Relaxed structures: Fm-3m CaF2(111) on R-3m NaErS2(0001)

2 cells of CaF2(111) on 2 of NaErS2(0001), with [10-1] along [11-20]; the film is strained by +2.0% and +2.0% in the plane and −1.9% along its normal. The learned potential PET-MAD placed the film on the substrate, for up to three pairs of terminations. DFT then relaxed up to 6 Å on each side of the interface, with the rest of the substrate held and the rest of the film rigid, and the same atoms of each slab alone.

The interface (12 Ca, 6 Er, 24 F, 6 Na and 12 S atoms), relaxed in r2SCAN+rVV10:
60
Lattice="-1.957 3.3896 0 -5.871 -3.3896 0 0 0 50.4" pbc="T T F"
Na -3.941 -0.015 6.668
S -1.964 -1.134 8.034
S -5.87 -1.127 8.088
Er -3.937 -2.271 9.618
Er -1.943 1.136 9.569
S -3.897 0.012 11.12
S -0.02 -0.01 11.124
Na -5.871 -1.13 12.903
Na -1.957 -1.13 12.903
S -3.914 -2.26 14.679
S -1.957 1.13 14.679
Er -3.914 0 16.176
Er 0 0 16.176
S -5.871 -1.13 17.673
S -1.957 -1.13 17.673
Na -3.914 -2.26 19.449
Na -1.957 1.13 19.449
S 0 0.001 21.227
S -3.911 0.003 21.251
Er -5.889 -1.139 22.734
Er -1.937 -1.117 22.744
S -3.936 -2.27 24.211
S -1.936 1.144 24.256
Na -3.928 -0.006 25.596
F -2.02 -1.162 26.796
F -5.688 -1.02 26.933
Ca -1.808 1.221 27.432
Ca -3.889 -2.241 27.663
F -5.837 -3.365 28.265
F -3.793 0.074 28.306
F -1.856 1.193 29.826
F -3.848 -2.217 29.9
Ca -5.808 -3.348 30.609
Ca -3.812 0.064 30.61
F -5.791 -1.079 31.356
F -1.873 -1.077 31.352
F -5.789 -3.337 32.926
F -3.832 0.052 32.926
Ca -5.788 -1.078 33.674
Ca -1.874 -1.078 33.674
F -3.831 -2.208 34.422
F -1.874 1.181 34.422
F -5.789 -1.078 35.999
F -1.875 -1.078 35.999
Ca -3.831 -2.208 36.747
Ca -1.874 1.182 36.747
F -5.788 -3.338 37.494
F -3.831 0.052 37.494
F -3.832 -2.209 39.073
F -1.875 1.18 39.073
Ca -5.786 -3.337 39.825
Ca -3.829 0.053 39.825
F -5.788 -1.081 40.578
F -1.874 -1.081 40.578
F -5.791 -3.343 42.125
F -3.834 0.046 42.125
Ca -5.788 -1.083 42.886
Ca -3.831 2.307 42.886
F -5.791 1.176 43.658
F -1.877 1.176 43.658

The strained slab of Fm-3m CaF2(111) alone (12 Ca and 24 F atoms), relaxed in r2SCAN+rVV10:
36
Lattice="-1.957 3.3896 0 -5.871 -3.3896 0 0 0 30.24" pbc="T T F"
F -5.781 -1.069 6.673
F -1.867 -1.069 6.673
Ca -3.826 -2.2 7.445
Ca -1.869 1.19 7.445
F -5.782 -3.329 8.204
F -3.825 0.061 8.204
F -3.827 -2.199 9.755
F -1.87 1.19 9.755
Ca -5.786 -3.33 10.506
Ca -3.829 0.06 10.506
F -5.785 -1.069 11.257
F -1.871 -1.069 11.257
F -5.787 -3.329 12.836
F -3.83 0.061 12.836
Ca -5.786 -1.069 13.584
Ca -1.872 -1.069 13.584
F -3.828 -2.2 14.331
F -1.871 1.19 14.331
F -5.787 -1.069 15.908
F -1.873 -1.069 15.908
Ca -3.829 -2.199 16.656
Ca -1.872 1.191 16.656
F -5.785 -3.329 17.404
F -3.828 0.06 17.404
F -3.829 -2.201 18.983
F -1.872 1.189 18.983
Ca -5.784 -3.328 19.734
Ca -3.827 0.062 19.734
F -5.786 -1.072 20.487
F -1.872 -1.072 20.487
F -5.788 -3.335 22.034
F -3.832 0.055 22.034
Ca -5.785 -1.074 22.796
Ca -1.871 -1.074 22.796
F -3.832 -2.205 23.567
F -1.875 1.184 23.567
